Relaxed crystal structures

Sr2Rh4PtB4 (Fmmm), relaxed in r2SCAN:
{"group": "Fmmm", "cell": {"a": 5.566, "b": 10.056, "c": 11.308}, "sites": [["Sr", "8i", 0, 0, 0.3554], ["Rh", "8e", 0.25, 0.25, 0], ["Rh", "8f", 0.25, 0.25, 0.25], ["Pt", "4a", 0, 0, 0], ["B", "16m", 0, 0.1664, 0.129]]}

SrRh2Ge2 (I4/mmm), relaxed in r2SCAN:
{"group": "I4/mmm", "cell": {"a": 4.188, "c": 10.889}, "sites": [["Sr", "2a", 0, 0, 0], ["Rh", "4d", 0, 0.5, 0.25], ["Ge", "4e", 0, 0, 0.3664]]}

Sr2Rh7P6 (P-421m), relaxed in r2SCAN:
{"group": "P-42_1m", "cell": {"a": 11.113, "c": 4.108}, "sites": [["Sr", "4e", 0.1612, 0.6612, 0.2494], ["Rh", "2a", 0, 0, 0], ["Rh", "4e", 0.3472, 0.8472, 0.7386], ["Rh", "8f", 0.0374, 0.2235, 0.7524], ["P", "4e", 0.4272, 0.9272, 0.2361], ["P", "8f", 0.1113, 0.1423, 0.2734]]}

Sr5Rh14B10 (Fmmm), relaxed in r2SCAN:
{"group": "Fmmm", "cell": {"a": 5.605, "b": 9.878, "c": 28.843}, "sites": [["Sr", "4a", 0, 0, 0], ["Sr", "8i", 0, 0, 0.1044], ["Sr", "8i", 0, 0, 0.2111], ["Rh", "8f", 0.25, 0.25, 0.25], ["Rh", "8i", 0, 0, 0.3473], ["Rh", "8i", 0, 0, 0.4495], ["Rh", "16j", 0.25, 0.25, 0.0507], ["Rh", "16j", 0.25, 0.25, 0.1515], ["B", "8h", 0, 0.3341, 0], ["B", "16m", 0, 0.1651, 0.3989], ["B", "16m", 0, 0.1656, 0.2983]]}

SrRh2P2 (I4/mmm), relaxed in PBEsol:
{"group": "I4/mmm", "cell": {"a": 3.905, "c": 11.693}, "sites": [["Sr", "2a", 0, 0, 0], ["Rh", "4d", 0, 0.5, 0.25], ["P", "4e", 0, 0, 0.3603]]}

SrRhCd2 (Cmcm), relaxed in r2SCAN:
{"group": "Cmcm", "cell": {"a": 4.416, "b": 10.765, "c": 7.978}, "sites": [["Sr", "4c", 0, 0.0587, 0.25], ["Rh", "4c", 0, 0.7763, 0.25], ["Cd", "8f", 0, 0.3436, 0.0577]]}

MgRhCd (P21/c), relaxed in r2SCAN:
{"group": "P2_1/c", "cell": {"a": 6.774, "b": 4.975, "c": 6.04, "beta": 97.74}, "sites": [["Mg", "4e", 0.0809, 0.1438, 0.3255], ["Rh", "4e", 0.2338, 0.652, 0.4972], ["Cd", "4e", 0.4217, 0.3608, 0.177]]}
